Relaxed structures from a DFT study of Bi on Si's site at the single Shockley stacking fault (4,2) on (0001) in SiC (P63mc)

They can include metastable forms and reference structures, such as a clean host or a free molecule. Learned potentials proposed many of the starting structures, and made any amorphous part.

A guest at one site (BiC144Si143, charge +1), relaxed in r2SCAN:
288
Lattice="9.2357 -5.3322 0 0 10.6644 0 -1.5393 -0.8887 30.214" pbc="T T T"
Si 4.617 -2.667 0.001
Si 7.696 -2.667 0.001
Si -0.001 0 0.001
Si 3.078 0 0.001
Si 6.156 0 0.001
Si 1.538 2.666 0.001
Si 4.617 2.666 0.001
Si 7.696 2.666 0.001
Si -0.001 5.332 0.001
Si 3.078 5.332 0.001
Si 6.156 5.332 0.001
Si 1.539 7.998 0.001
C 4.617 -2.667 1.893
C 7.696 -2.667 1.893
C -0.001 -0.001 1.894
C 3.078 -0.001 1.893
C 6.156 -0.001 1.893
C 1.539 2.666 1.893
C 4.617 2.665 1.893
C 7.696 2.666 1.893
C -0.001 5.332 1.893
C 3.078 5.332 1.893
C 6.156 5.332 1.893
C 1.539 7.998 1.893
Si 6.157 -3.555 2.514
Si 1.539 -0.889 2.514
Si 4.617 -0.889 2.514
Si 7.696 -0.889 2.514
Si -0.001 1.777 2.514
Si 3.078 1.777 2.514
Si 6.156 1.777 2.514
Si 1.539 4.443 2.513
Si 4.617 4.443 2.514
Si 7.696 4.443 2.514
Si -0.001 7.109 2.514
Si 3.078 7.109 2.514
C 6.157 -3.555 4.403
C 1.539 -0.889 4.403
C 4.618 -0.89 4.402
C 7.696 -0.889 4.402
C 0 1.777 4.403
C 3.078 1.777 4.403
C 6.156 1.777 4.402
C 1.539 4.443 4.402
C 4.617 4.443 4.402
C 7.696 4.443 4.403
C 0 7.109 4.403
C 3.079 7.109 4.402
Si 7.696 -4.444 5.023
Si 3.079 -1.778 5.023
Si 6.157 -1.778 5.023
Si 1.539 0.888 5.023
Si 4.618 0.887 5.023
Si 7.696 0.888 5.023
Si 0 3.555 5.023
Si 3.078 3.555 5.023
Si 6.156 3.554 5.023
Si 1.54 6.221 5.023
Si 4.617 6.22 5.023
Si 0 8.886 5.023
C 7.697 -4.444 6.914
C 3.08 -1.779 6.915
C 6.158 -1.777 6.913
C 1.539 0.888 6.914
C 4.618 0.887 6.913
C 7.695 0.889 6.913
C 0 3.556 6.915
C 3.077 3.555 6.913
C 6.156 3.554 6.915
C 1.541 6.221 6.913
C 4.618 6.219 6.913
C 0 8.887 6.914
Si 4.622 -2.669 7.535
Si 7.697 -2.666 7.537
Si 0 0 7.537
Si 3.079 -0.001 7.537
Si 6.157 0 7.539
Si 1.539 2.666 7.537
Si 4.614 2.664 7.535
Si 7.696 2.666 7.537
Si 0 5.336 7.535
Si 3.079 5.332 7.539
Si 6.157 5.331 7.537
Si 1.54 7.998 7.537
C 4.627 -2.671 9.43
C 7.699 -2.665 9.435
C 0 0 9.437
C 3.079 -0.003 9.435
C 6.158 0 9.439
C 1.538 2.667 9.435
C 4.61 2.661 9.43
C 7.695 2.667 9.435
C 0 5.342 9.43
C 3.079 5.332 9.439
C 6.158 5.33 9.435
C 1.542 7.999 9.435
Si 7.696 -4.443 10.048
Si 3.091 -1.785 10.038
Si 1.54 0.889 10.048
Si 6.145 3.547 10.038
Si 0 3.568 10.038
Si 0 8.886 10.048
Si 6.161 -1.779 10.054
Si 4.616 0.886 10.054
Si 7.696 0.892 10.054
Si 3.076 3.554 10.054
Si 1.541 6.224 10.054
Si 4.621 6.218 10.054
C 3.106 -1.793 11.923
C 6.131 3.539 11.923
C 0.001 3.585 11.923
C 7.699 -4.445 11.953
C 6.165 -1.78 11.95
C 1.538 0.888 11.953
C 4.613 0.883 11.95
C 7.695 0.896 11.95
C 3.071 3.553 11.95
C 1.542 6.228 11.95
C 4.624 6.215 11.95
C 0.001 8.889 11.953
Si 1.578 -0.911 12.514
Si 0.001 1.821 12.514
Si 7.659 4.422 12.514
Si 6.158 -3.555 12.575
Si 4.63 -0.894 12.57
Si 7.696 -0.877 12.57
Si 3.079 1.777 12.575
Si 6.148 1.77 12.57
Si 4.607 4.438 12.57
Si 1.541 4.455 12.57
Si 0.001 7.11 12.575
Si 3.089 7.102 12.57
C 1.744 -1.007 14.387
C 0.001 2.014 14.387
C 7.492 4.325 14.387
C 6.166 -3.56 14.473
C 4.652 -0.902 14.468
C 7.692 -0.853 14.468
C 3.07 1.772 14.473
C 6.129 1.755 14.468
C 4.585 4.43 14.468
C 1.545 4.48 14.468
C 0.001 7.12 14.473
C 3.108 7.087 14.468
Si 4.627 -2.671 15.107
Si 7.663 -2.602 15.104
Bi 0.001 0 15.102
Si 3.151 -0.002 15.104
Si 6.158 0 15.104
Si 7.659 2.605 15.104
Si 1.574 2.73 15.104
Si 4.61 2.661 15.107
Si 0.001 5.342 15.107
Si 3.079 5.332 15.104
Si 6.086 5.33 15.104
Si 1.578 7.937 15.104
C 4.619 -2.666 16.995
C 7.698 -2.667 16.993
C 3.077 -0.001 16.993
C 6.158 0 16.993
C 1.538 2.665 16.993
C 4.618 2.666 16.995
C 7.697 2.668 16.993
C 0 5.333 16.995
C 3.079 5.332 16.993
C 6.159 5.332 16.993
C 1.54 8 16.993
C 0 0 17.242
Si 3.082 -1.779 17.638
Si 6.154 -1.774 17.637
Si 4.623 0.89 17.637
Si 7.695 0.884 17.637
Si 0 3.558 17.638
Si 3.082 3.559 17.637
Si 6.155 3.553 17.638
Si 1.541 6.216 17.637
Si 4.613 6.222 17.637
Si 7.659 -4.422 17.694
Si 1.577 0.911 17.694
Si 0 8.844 17.694
C 3.077 -1.776 19.528
C 6.157 -1.776 19.525
C 4.619 0.889 19.525
C 7.696 0.888 19.525
C 0 3.553 19.528
C 3.079 3.556 19.525
C 6.159 3.556 19.528
C 1.54 6.22 19.525
C 4.616 6.221 19.525
C 7.682 -4.435 19.561
C 1.554 0.897 19.561
C 0 8.87 19.561
Si 4.618 -2.666 20.158
Si 7.693 -2.657 20.172
Si 0 0 20.17
Si 3.088 -0.001 20.172
Si 6.157 0 20.158
Si 1.543 2.675 20.172
Si 4.618 2.666 20.158
Si 7.69 2.659 20.172
Si 0 5.332 20.158
Si 3.079 5.332 20.158
Si 6.148 5.331 20.172
Si 1.545 7.991 20.172
C 4.619 -2.667 22.039
C 7.696 -2.662 22.047
C 0 0 22.046
C 3.082 -0.002 22.047
C 6.157 0 22.039
C 1.539 2.67 22.047
C 4.617 2.666 22.039
C 7.692 2.664 22.047
C 0 5.333 22.039
C 3.078 5.332 22.039
C 6.153 5.33 22.047
C 1.543 7.996 22.047
Si 6.156 -3.554 22.679
Si 1.541 -0.89 22.68
Si 4.62 -0.89 22.679
Si 7.696 -0.885 22.679
Si 0 1.78 22.68
Si 3.079 1.778 22.679
Si 6.154 1.776 22.679
Si 1.539 4.447 22.679
Si 4.615 4.442 22.679
Si 7.694 4.443 22.68
Si 0 7.109 22.679
Si 3.081 7.108 22.679
C 6.157 -3.555 24.565
C 1.539 -0.889 24.566
C 4.619 -0.89 24.565
C 7.696 -0.887 24.565
C -0.001 1.778 24.566
C 3.078 1.777 24.565
C 6.155 1.777 24.565
C 1.538 4.445 24.565
C 4.616 4.442 24.565
C 7.695 4.443 24.566
C -0.001 7.11 24.565
C 3.079 7.109 24.565
Si 4.618 -2.667 25.193
Si 7.696 -2.665 25.192
Si -0.001 0 25.192
Si 3.079 0 25.192
Si 6.156 0 25.193
Si 1.539 2.667 25.192
Si 4.617 2.666 25.193
Si 7.695 2.666 25.192
Si -0.001 5.333 25.193
Si 3.078 5.332 25.193
Si 6.156 5.332 25.192
Si 1.539 7.998 25.192
C 4.617 -2.666 27.075
C 7.696 -2.666 27.075
C -0.001 0 27.075
C 3.078 0 27.075
C 6.156 0 27.075
C 1.539 2.666 27.075
C 4.617 2.666 27.075
C 7.695 2.666 27.075
C -0.001 5.332 27.075
C 3.078 5.332 27.075
C 6.156 5.332 27.075
C 1.539 7.998 27.075
Si 7.696 -4.444 27.701
Si 3.078 -1.778 27.701
Si 6.156 -1.778 27.702
Si 1.539 0.888 27.701
Si 4.617 0.888 27.702
Si 7.696 0.888 27.702
Si -0.001 3.555 27.701
Si 3.078 3.555 27.702
Si 6.156 3.555 27.701
Si 1.539 6.221 27.702
Si 4.617 6.221 27.702
Si -0.001 8.887 27.701
C 7.696 -4.444 29.586
C 3.078 -1.778 29.586
C 6.156 -1.778 29.586
C 1.539 0.888 29.586
C 4.617 0.888 29.586
C 7.696 0.888 29.586
C -0.001 3.554 29.586
C 3.078 3.554 29.586
C 6.156 3.554 29.586
C 1.539 6.221 29.586
C 4.617 6.22 29.586
C -0.001 8.887 29.586

A guest at one site (BiC144Si143, charge +1), relaxed in r2SCAN:
288
Lattice="9.2357 -5.3322 0 0 10.6644 0 -1.5393 -0.8887 30.214" pbc="T T T"
Si 4.618 -2.667 0.007
Si 7.697 -2.667 0.007
Si 0.001 -0.001 0.007
Si 3.079 -0.001 0.007
Si 6.158 -0.001 0.007
Si 1.54 2.665 0.007
Si 4.619 2.665 0.007
Si 7.697 2.665 0.007
Si 0 5.331 0.007
Si 3.079 5.331 0.007
Si 6.158 5.331 0.007
Si 1.54 7.997 0.007
C 4.618 -2.667 1.897
C 7.697 -2.667 1.897
C 0.001 -0.001 1.897
C 3.079 -0.001 1.897
C 6.158 -0.001 1.897
C 1.54 2.665 1.897
C 4.618 2.665 1.897
C 7.697 2.665 1.897
C 0 5.331 1.897
C 3.079 5.331 1.897
C 6.158 5.331 1.897
C 1.54 7.997 1.897
Si 6.158 -3.556 2.52
Si 1.54 -0.89 2.52
Si 4.618 -0.89 2.519
Si 7.697 -0.889 2.52
Si 0.001 1.777 2.52
Si 3.079 1.777 2.519
Si 6.158 1.777 2.52
Si 1.54 4.443 2.519
Si 4.618 4.443 2.52
Si 7.697 4.443 2.52
Si 0.001 7.109 2.52
Si 3.079 7.109 2.52
C 6.158 -3.556 4.406
C 1.54 -0.89 4.406
C 4.618 -0.89 4.406
C 7.697 -0.889 4.406
C 0.001 1.777 4.406
C 3.079 1.777 4.406
C 6.158 1.777 4.406
C 1.54 4.443 4.406
C 4.618 4.443 4.406
C 7.697 4.443 4.406
C 0.001 7.109 4.406
C 3.079 7.109 4.406
Si 7.697 -4.445 5.028
Si 3.079 -1.778 5.028
Si 6.158 -1.778 5.029
Si 1.54 0.888 5.028
Si 4.618 0.888 5.028
Si 7.697 0.888 5.029
Si 0.001 3.554 5.028
Si 3.079 3.554 5.028
Si 6.158 3.554 5.029
Si 1.54 6.22 5.029
Si 4.618 6.22 5.029
Si 0 8.886 5.028
C 7.697 -4.445 6.917
C 3.08 -1.778 6.917
C 6.158 -1.778 6.917
C 1.54 0.888 6.917
C 4.619 0.888 6.917
C 7.697 0.888 6.917
C 0.001 3.554 6.917
C 3.079 3.554 6.917
C 6.158 3.554 6.917
C 1.54 6.22 6.917
C 4.618 6.22 6.917
C 0 8.886 6.917
Si 4.619 -2.667 7.543
Si 7.698 -2.667 7.541
Si 0.001 -0.001 7.542
Si 3.079 -0.001 7.542
Si 6.158 -0.001 7.543
Si 1.54 2.665 7.542
Si 4.618 2.665 7.541
Si 7.697 2.665 7.543
Si 0 5.332 7.543
Si 3.079 5.332 7.543
Si 6.157 5.331 7.543
Si 1.54 7.998 7.541
C 4.619 -2.667 9.439
C 7.699 -2.668 9.436
C 0.001 -0.001 9.438
C 3.079 -0.001 9.438
C 6.158 -0.001 9.439
C 1.54 2.665 9.438
C 4.617 2.664 9.436
C 7.696 2.665 9.439
C 0.001 5.332 9.439
C 3.079 5.332 9.439
C 6.157 5.331 9.439
C 1.54 8 9.436
Si 7.697 -4.444 10.054
Si 3.079 -1.778 10.054
Si 6.161 -1.78 10.052
Si 1.54 0.888 10.054
Si 4.618 0.888 10.054
Si 7.697 0.888 10.058
Si 0.001 3.554 10.054
Si 3.079 3.554 10.054
Si 6.154 3.552 10.052
Si 1.54 6.224 10.052
Si 4.618 6.22 10.058
Si 0.001 8.886 10.054
C 7.697 -4.446 11.947
C 3.081 -1.777 11.947
C 6.166 -1.783 11.942
C 1.54 0.888 11.949
C 4.618 0.886 11.947
C 6.149 3.549 11.942
C 0.002 3.555 11.947
C 3.077 3.555 11.947
C 1.54 6.23 11.942
C -0.001 8.888 11.947
C 7.697 0.888 11.953
C 4.618 6.22 11.953
Si 6.16 -3.558 12.569
Si 1.54 -0.89 12.563
Si 4.63 -0.896 12.553
Si 7.7 -0.89 12.569
Si 0 1.777 12.563
Si 3.08 1.777 12.563
Si 6.155 1.775 12.569
Si 4.615 4.442 12.569
Si 7.685 4.436 12.553
Si 1.54 4.457 12.553
Si 0 7.113 12.569
Si 3.08 7.113 12.569
C 4.644 -0.904 14.439
C 7.671 4.428 14.439
C 1.54 4.473 14.439
C 6.164 -3.561 14.466
C 1.54 -0.887 14.467
C 7.705 -0.892 14.466
C 0.002 1.776 14.467
C 3.077 1.776 14.467
C 6.152 1.771 14.466
C 4.61 4.441 14.466
C -0.001 7.117 14.466
C 3.081 7.117 14.466
Si -0.036 -0.022 15.03
Si 3.116 -0.022 15.03
Si 1.54 2.708 15.03
Si 4.629 -2.674 15.085
Si 7.698 -2.667 15.091
Si 6.169 -0.006 15.085
Si 4.617 2.665 15.091
Si 7.687 2.658 15.085
Si 0 5.344 15.085
Si 3.08 5.344 15.085
Si 6.146 5.326 15.085
Si 1.54 7.999 15.091
C -0.203 -0.118 16.9
C 3.283 -0.118 16.9
C 1.54 2.901 16.9
C 4.649 -2.69 16.982
C 7.708 -2.673 16.99
C 6.193 -0.015 16.982
C 7.667 2.643 16.982
C 4.607 2.659 16.99
C 6.123 5.317 16.982
C -0.004 5.369 16.982
C 3.084 5.369 16.982
C 1.54 8.011 16.99
Si 7.626 -4.452 17.623
Si 3.121 -1.836 17.623
Si 6.168 -1.784 17.625
Bi 1.54 0.888 17.627
Si 4.689 0.88 17.623
Si 7.697 0.888 17.623
Si 6.147 3.548 17.625
Si -0.028 3.62 17.623
Si 3.108 3.62 17.623
Si 1.54 6.233 17.625
Si 4.618 6.22 17.623
Si -0.042 8.829 17.623
C 7.698 -4.448 19.518
C 3.082 -1.775 19.518
C 6.161 -1.78 19.519
C 4.617 0.884 19.518
C 7.697 0.888 19.519
C 0.005 3.555 19.518
C 3.075 3.555 19.518
C 6.154 3.552 19.519
C 1.54 6.224 19.519
C 4.618 6.22 19.519
C -0.002 8.89 19.518
C 1.54 0.888 19.772
Si 4.625 -2.67 20.156
Si 7.698 -2.667 20.154
Si -0.039 -0.023 20.217
Si 3.119 -0.023 20.217
Si 6.164 -0.005 20.156
Si 1.54 2.711 20.217
Si 4.617 2.665 20.154
Si 7.69 2.663 20.156
Si 0.002 5.339 20.156
Si 3.078 5.339 20.156
Si 6.152 5.327 20.156
Si 1.54 7.999 20.154
C 4.621 -2.667 22.038
C 7.699 -2.668 22.036
C 6.159 -0.003 22.038
C 4.616 2.664 22.036
C 7.694 2.665 22.038
C 0.002 5.334 22.038
C 3.078 5.334 22.038
C 6.156 5.329 22.038
C 1.54 8 22.036
C -0.014 -0.009 22.077
C 3.094 -0.009 22.077
C 1.54 2.683 22.077
Si 6.159 -3.558 22.677
Si 1.54 -0.895 22.693
Si 4.631 -0.897 22.695
Si 7.7 -0.889 22.677
Si -0.004 1.78 22.693
Si 3.084 1.78 22.693
Si 6.157 1.774 22.677
Si 4.616 4.443 22.677
Si 7.684 4.436 22.695
Si 1.54 4.458 22.695
Si -0.001 7.111 22.677
Si 3.081 7.111 22.677
C 6.159 -3.557 24.564
C 1.54 -0.89 24.573
C 4.624 -0.893 24.575
C 7.699 -0.89 24.564
C 0 1.777 24.573
C 3.08 1.777 24.573
C 6.157 1.775 24.564
C 1.54 4.449 24.575
C 4.617 4.443 24.564
C 7.691 4.44 24.575
C 0 7.11 24.564
C 3.08 7.11 24.564
Si 4.62 -2.669 25.199
Si 7.696 -2.666 25.198
Si -0.002 -0.002 25.2
Si 3.081 -0.002 25.2
Si 6.161 -0.001 25.199
Si 1.54 2.668 25.2
Si 4.62 2.666 25.198
Si 7.695 2.663 25.199
Si -0.001 5.334 25.199
Si 3.08 5.334 25.199
Si 6.155 5.331 25.199
Si 1.54 7.996 25.198
C 4.619 -2.668 27.079
C 7.696 -2.666 27.078
C 0 -0.001 27.079
C 3.08 -0.001 27.079
C 6.159 0 27.079
C 1.54 2.666 27.079
C 4.619 2.666 27.078
C 7.697 2.664 27.079
C 0 5.332 27.079
C 3.08 5.332 27.079
C 6.156 5.332 27.079
C 1.54 7.997 27.078
Si 7.696 -4.444 27.707
Si 3.079 -1.779 27.707
Si 6.157 -1.778 27.707
Si 1.54 0.888 27.707
Si 4.619 0.888 27.707
Si 7.697 0.888 27.709
Si 0 3.555 27.707
Si 3.08 3.555 27.707
Si 6.158 3.554 27.707
Si 1.54 6.22 27.707
Si 4.618 6.22 27.709
Si 0 8.885 27.707
C 7.697 -4.444 29.589
C 3.079 -1.778 29.589
C 6.158 -1.778 29.589
C 1.54 0.888 29.589
C 4.619 0.888 29.589
C 7.697 0.888 29.591
C 0 3.554 29.589
C 3.079 3.554 29.589
C 6.158 3.554 29.589
C 1.54 6.22 29.589
C 4.618 6.22 29.591
C 0.001 8.886 29.589

A guest at one site (BiC144Si143, charge +1), relaxed in r2SCAN:
288
Lattice="9.2357 -5.3322 0 0 10.6644 0 -1.5393 -0.8887 30.214" pbc="T T T"
C 4.618 -2.666 1.889
C 7.697 -2.667 1.889
C 0 -0.001 1.89
C 3.079 0 1.89
C 6.158 0 1.89
C 1.54 2.666 1.89
C 4.618 2.666 1.89
C 7.696 2.666 1.889
C 0.001 5.331 1.889
C 3.079 5.332 1.89
C 6.157 5.331 1.889
C 1.54 7.998 1.889
Si 6.157 -3.555 2.505
Si 1.54 -0.889 2.508
Si 4.618 -0.889 2.508
Si 7.697 -0.889 2.507
Si 0 1.777 2.508
Si 3.079 1.777 2.509
Si 6.157 1.777 2.508
Si 1.54 4.443 2.508
Si 4.618 4.443 2.508
Si 7.696 4.443 2.507
Si 0 7.109 2.505
Si 3.079 7.11 2.507
C 6.157 -3.555 4.394
C 1.539 -0.889 4.4
C 4.619 -0.889 4.4
C 7.698 -0.89 4.398
C 0 1.777 4.4
C 3.079 1.777 4.402
C 6.158 1.777 4.4
C 1.54 4.443 4.4
C 4.618 4.443 4.4
C 7.696 4.442 4.398
C 0 7.109 4.394
C 3.079 7.11 4.398
Si 7.694 -4.444 5.015
Si 3.079 -1.778 5.019
Si 6.159 -1.78 5.015
Si 1.539 0.888 5.019
Si 4.619 0.888 5.019
Si 7.699 0.888 5.015
Si 0.001 3.554 5.019
Si 3.079 3.555 5.019
Si 6.157 3.554 5.019
Si 1.538 6.222 5.015
Si 4.62 6.222 5.015
Si -0.001 8.884 5.015
C 7.691 -4.444 6.906
C 3.079 -1.777 6.913
C 6.16 -1.783 6.906
C 1.537 0.886 6.915
C 4.621 0.886 6.915
C 7.702 0.888 6.906
C 0.001 3.554 6.913
C 3.079 3.558 6.915
C 6.157 3.554 6.913
C 1.537 6.225 6.906
C 4.621 6.225 6.906
C -0.002 8.882 6.906
Si 4.62 -2.664 7.535
Si 7.698 -2.67 7.535
Si -0.013 -0.008 7.521
Si 3.079 -0.002 7.532
Si 6.171 -0.008 7.521
Si 1.538 2.666 7.532
Si 4.62 2.666 7.532
Si 7.695 2.662 7.535
Si 0.004 5.332 7.535
Si 3.079 5.347 7.521
Si 6.154 5.332 7.535
Si 1.538 8.001 7.535
C 4.621 -2.659 9.437
C 7.702 -2.673 9.437
C -0.027 -0.016 9.41
C 3.079 0.001 9.441
C 6.185 -0.016 9.41
C 1.541 2.665 9.441
C 4.617 2.665 9.441
C 7.691 2.659 9.437
C 0.009 5.33 9.437
C 6.149 5.33 9.437
C 3.079 5.363 9.41
C 1.536 8.006 9.437
Si 1.502 0.866 9.998
Si 4.656 0.866 9.998
Si 3.079 3.598 9.998
Si 7.685 -4.449 10.055
Si 3.079 -1.778 10.059
Si 6.168 -1.785 10.055
Si 7.708 0.883 10.055
Si 0 3.554 10.059
Si 6.157 3.554 10.059
Si 1.538 6.233 10.055
Si 4.619 6.233 10.055
Si -0.01 8.879 10.055
C 1.336 0.771 11.871
C 4.822 0.771 11.871
C 3.079 3.79 11.871
C 7.663 -4.457 11.952
C 3.079 -1.768 11.957
C 6.185 -1.8 11.952
C 7.73 0.875 11.952
C 0.008 3.549 11.957
C 6.149 3.549 11.957
C 1.534 6.256 11.952
C 4.623 6.256 11.952
C -0.028 8.864 11.952
Si 6.157 -3.555 12.589
Si 4.655 -0.95 12.588
Si 1.502 -0.95 12.588
Si 7.704 -0.894 12.591
Si -0.071 1.775 12.588
Bi 3.079 1.777 12.591
Si 6.229 1.775 12.588
Si 7.688 4.438 12.591
Si 1.505 4.506 12.588
Si 4.652 4.506 12.588
Si 0 7.109 12.589
Si 3.079 7.118 12.591
C 6.157 -3.555 14.48
C 1.539 -0.888 14.478
C 4.617 -0.888 14.478
C 7.696 -0.889 14.479
C 0.001 1.777 14.478
C 6.156 1.777 14.478
C 1.54 4.442 14.478
C 4.617 4.442 14.478
C 7.696 4.443 14.479
C 0 7.109 14.48
C 3.078 7.109 14.479
C 3.078 1.777 14.733
Si 4.618 -2.672 15.118
Si 7.691 -2.664 15.118
Si -0.003 -0.002 15.117
Si 6.159 -0.002 15.117
Si 7.701 2.668 15.118
Si -0.005 5.335 15.118
Si 3.078 5.335 15.117
Si 6.161 5.335 15.118
Si 1.539 7.993 15.118
Si 3.078 -0.044 15.175
Si 1.501 2.688 15.176
Si 4.656 2.688 15.175
C 4.616 -2.668 17
C 7.695 -2.664 17
C 0 0 16.999
C 3.078 -0.018 17.036
C 6.156 0 16.999
C 1.524 2.675 17.037
C 4.632 2.675 17.036
C 7.697 2.668 17
C -0.003 5.332 17
C 3.078 5.331 16.999
C 6.159 5.332 17
C 1.54 7.996 17
Si 7.696 -4.441 17.639
Si 6.154 -1.778 17.639
Si 7.695 0.891 17.639
Si 1.537 6.219 17.639
Si 4.619 6.219 17.639
Si 0.001 8.886 17.639
Si 3.078 -1.791 17.656
Si 1.534 0.886 17.652
Si 4.622 0.886 17.652
Si -0.013 3.562 17.656
Si 3.078 3.56 17.652
Si 6.169 3.562 17.656
C 7.696 -4.442 19.526
C 3.078 -1.784 19.537
C 6.155 -1.777 19.526
C 1.538 0.888 19.534
C 4.618 0.888 19.534
C 7.695 0.89 19.526
C -0.006 3.558 19.537
C 3.078 3.556 19.534
C 6.162 3.558 19.537
C 1.538 6.22 19.526
C 4.618 6.22 19.526
C 0.001 8.887 19.526
Si 4.618 -2.669 20.16
Si 7.693 -2.666 20.16
Si -0.002 -0.001 20.158
Si 3.078 -0.002 20.16
Si 6.158 -0.001 20.158
Si 1.536 2.667 20.16
Si 4.619 2.667 20.16
Si 7.698 2.666 20.16
Si -0.002 5.335 20.16
Si 3.078 5.334 20.159
Si 6.158 5.335 20.16
Si 1.537 7.996 20.16
C 4.618 -2.667 22.04
C 7.695 -2.667 22.04
C -0.001 0 22.038
C 3.078 -0.001 22.04
C 6.157 0 22.038
C 1.538 2.666 22.04
C 4.618 2.666 22.04
C 7.697 2.666 22.04
C -0.001 5.334 22.04
C 3.078 5.333 22.039
C 6.157 5.334 22.04
C 1.538 7.998 22.04
Si 6.157 -3.555 22.675
Si 1.538 -0.889 22.673
Si 4.618 -0.889 22.673
Si 7.696 -0.889 22.673
Si -0.001 1.777 22.673
Si 3.078 1.777 22.673
Si 6.157 1.777 22.673
Si 1.539 4.444 22.673
Si 4.617 4.444 22.673
Si 7.696 4.443 22.673
Si -0.001 7.11 22.675
Si 3.078 7.11 22.673
C 6.157 -3.555 24.562
C 1.539 -0.889 24.561
C 4.618 -0.889 24.561
C 7.696 -0.889 24.561
C -0.001 1.777 24.561
C 3.078 1.777 24.561
C 6.157 1.777 24.561
C 1.539 4.444 24.561
C 4.617 4.444 24.561
C 7.696 4.443 24.561
C 0 7.11 24.562
C 3.078 7.11 24.561
Si 4.617 -2.666 25.187
Si 7.696 -2.666 25.187
Si -0.001 0 25.186
Si 3.078 0 25.186
Si 6.157 0 25.186
Si 1.539 2.666 25.186
Si 4.617 2.666 25.186
Si 7.696 2.666 25.186
Si 0 5.332 25.187
Si 3.078 5.332 25.186
Si 6.157 5.332 25.186
Si 1.539 7.998 25.187
C 4.618 -2.666 27.071
C 7.696 -2.666 27.071
C 0 0 27.071
C 3.078 0 27.071
C 6.157 0 27.071
C 1.539 2.666 27.071
C 4.618 2.666 27.071
C 7.696 2.666 27.071
C 0 5.332 27.071
C 3.078 5.332 27.071
C 6.157 5.332 27.071
C 1.539 7.998 27.071
Si 7.696 -4.444 27.695
Si 3.078 -1.777 27.696
Si 6.157 -1.777 27.695
Si 1.539 0.889 27.695
Si 4.618 0.889 27.695
Si 7.696 0.889 27.695
Si 0 3.554 27.696
Si 3.078 3.555 27.695
Si 6.157 3.555 27.695
Si 1.539 6.221 27.695
Si 4.618 6.221 27.695
Si 0 8.887 27.695
C 7.697 -4.444 29.582
C 3.079 -1.777 29.582
C 6.157 -1.778 29.582
C 1.539 0.888 29.582
C 4.618 0.888 29.582
C 7.696 0.888 29.582
C 0 3.554 29.582
C 3.078 3.554 29.582
C 6.157 3.555 29.582
C 1.539 6.221 29.582
C 4.618 6.221 29.582
C 0 8.887 29.582
Si 3.079 -3.555 30.209
Si 6.158 -3.555 30.209
Si -1.539 -0.889 30.209
Si 1.539 -0.889 30.21
Si 4.618 -0.889 30.209
Si 0 1.777 30.21
Si 3.079 1.777 30.21
Si 6.157 1.777 30.209
Si -1.539 4.443 30.209
Si 1.539 4.443 30.209
Si 4.618 4.443 30.209
Si 0 7.11 30.209
